Relaxed structures: Hf2Ga3

A uniaxial stress strained Hf2Ga3 along [010]. Positive strain is tensile. The atoms and the rest of the lattice relaxed, so that the only stress is the imposed one.

Hf2Ga3 (Cmcm), relaxed in PBEsol (GPAW):
{"group": "Cmcm", "cell": {"a": 3.327, "b": 25.183, "c": 4.163}, "sites": [["Ga", "4c", 0, 0.3232, 0.75], ["Ga", "4c", 0, 0.3795, 0.25], ["Ga", "4c", 0, 0.4754, 0.25], ["Hf", "4c", 0, 0.0734, 0.25], ["Hf", "4c", 0, 0.2125, 0.75]]}

Hf2Ga3 (Cmcm), -0.75% uniaxial strain along [010], relaxed in PBEsol (GPAW):
{"group": "Cmcm", "cell": {"a": 3.347, "b": 24.996, "c": 4.159}, "sites": [["Ga", "4c", 0, 0.3232, 0.75], ["Ga", "4c", 0, 0.3795, 0.25], ["Ga", "4c", 0, 0.4756, 0.25], ["Hf", "4c", 0, 0.0734, 0.25], ["Hf", "4c", 0, 0.2123, 0.75]]}

Hf2Ga3 (Cmcm), +0.75% uniaxial strain along [010], relaxed in PBEsol (GPAW):
{"group": "Cmcm", "cell": {"a": 3.309, "b": 25.374, "c": 4.167}, "sites": [["Ga", "4c", 0, 0.3232, 0.75], ["Ga", "4c", 0, 0.3795, 0.25], ["Ga", "4c", 0, 0.4752, 0.25], ["Hf", "4c", 0, 0.0733, 0.25], ["Hf", "4c", 0, 0.2128, 0.75]]}

Hf2Ga3 (Cmcm), +1.5% uniaxial strain along [010], relaxed in PBEsol (GPAW):
{"group": "Cmcm", "cell": {"a": 3.292, "b": 25.563, "c": 4.168}, "sites": [["Ga", "4c", 0, 0.3232, 0.75], ["Ga", "4c", 0, 0.3795, 0.25], ["Ga", "4c", 0, 0.4751, 0.25], ["Hf", "4c", 0, 0.0732, 0.25], ["Hf", "4c", 0, 0.213, 0.75]]}

Hf2Ga3 (Cmcm), +1.5% uniaxial strain along [010], other dimensions held, relaxed in PBEsol (GPAW):
{"group": "Cmcm", "cell": {"a": 3.326, "b": 25.563, "c": 4.163}, "sites": [["Ga", "4c", 0, 0.323, 0.75], ["Ga", "4c", 0, 0.3795, 0.25], ["Ga", "4c", 0, 0.4751, 0.25], ["Hf", "4c", 0, 0.0732, 0.25], ["Hf", "4c", 0, 0.2129, 0.75]]}
